Relaxed structures: Al0.0625Ga0.9375N/In0.125Al0.875N on GaN(0001)

Each layer is strained to the substrate's lattice, and an alloy is one quasirandom cell.

A superlattice of the two layers (Al22Ga23In3N48), relaxed in r2SCAN:
96
Lattice="6.364 0 0 -3.182 5.5114 0 0 0 30.6321" pbc="T T T"
N 0 1.809 0.634
N 3.182 1.831 0.618
N -1.607 4.585 0.655
N 1.607 4.585 0.655
Ga 1.593 0.91 1.282
Ga 4.771 0.91 1.282
Ga 0 3.658 1.258
Ga 3.182 3.657 1.301
N 1.594 0.91 3.239
N 4.77 0.91 3.239
N 0 3.663 3.227
N 3.182 3.661 3.254
Ga 0 1.829 3.864
Ga 3.182 1.824 3.879
Ga -1.586 4.583 3.868
Ga 1.586 4.583 3.868
N 0 1.83 5.821
N 3.182 1.826 5.838
N -1.587 4.587 5.83
N 1.587 4.587 5.83
Ga 3.182 3.669 6.45
Ga 1.586 0.913 6.464
Ga 4.778 0.913 6.464
Ga 0 3.663 6.463
N 1.554 0.934 8.427
N 4.81 0.934 8.428
N 0 3.629 8.426
N 3.182 3.673 8.405
Al 0 1.835 9.032
Ga 3.182 1.833 9.024
Ga -1.589 4.589 9.034
Ga 1.588 4.589 9.034
N 0 1.84 10.935
N 3.182 1.836 10.974
N -1.588 4.591 10.991
N 1.588 4.591 10.991
Ga 1.589 0.925 11.595
Ga 4.775 0.925 11.596
Ga 0 3.666 11.622
Ga 3.182 3.668 11.606
N 1.599 0.928 13.549
N 4.765 0.928 13.549
N 0 3.673 13.598
N 3.182 3.666 13.557
Ga 0 1.816 14.192
Ga 3.182 1.838 14.218
Ga -1.61 4.609 14.185
Ga 1.61 4.609 14.185
N 0 1.69 16.135
N -1.719 4.673 16.131
N 1.719 4.673 16.131
N 3.182 1.84 16.21
Al 1.58 0.916 16.772
Al 4.784 0.916 16.772
In 0 3.678 16.781
Al 3.182 3.692 16.763
N 1.584 0.923 18.687
N 4.78 0.923 18.687
N 3.182 3.686 18.671
N 0 3.678 18.905
Al 0 1.825 19.333
Al 3.182 1.849 19.252
Al -1.612 4.606 19.313
Al 1.612 4.606 19.313
N 3.182 1.856 21.142
N 0 1.833 21.231
N -1.613 4.605 21.192
N 1.613 4.605 21.192
Al 0 3.709 21.738
Al 1.619 0.921 21.75
Al 4.746 0.921 21.75
Al 3.182 3.674 21.775
N 1.73 0.865 23.616
N 4.634 0.865 23.616
N 0 3.832 23.636
N 3.182 3.669 23.68
Al -1.599 4.62 24.246
Al 1.599 4.62 24.246
In 0 1.832 24.276
Al 3.182 1.834 24.293
N -1.72 4.681 26.139
N 1.72 4.681 26.139
N 3.182 1.84 26.233
N 0 1.702 26.387
Al 3.182 3.696 26.806
Al 1.599 0.906 26.867
Al 4.765 0.906 26.867
In 0 3.726 26.868
N 3.182 3.672 28.74
N 1.605 0.894 28.777
N 4.759 0.894 28.777
N 0 3.67 28.981
Al 3.182 1.83 29.349
Al 0 1.803 29.371
Al -1.608 4.588 29.405
Al 1.608 4.588 29.405
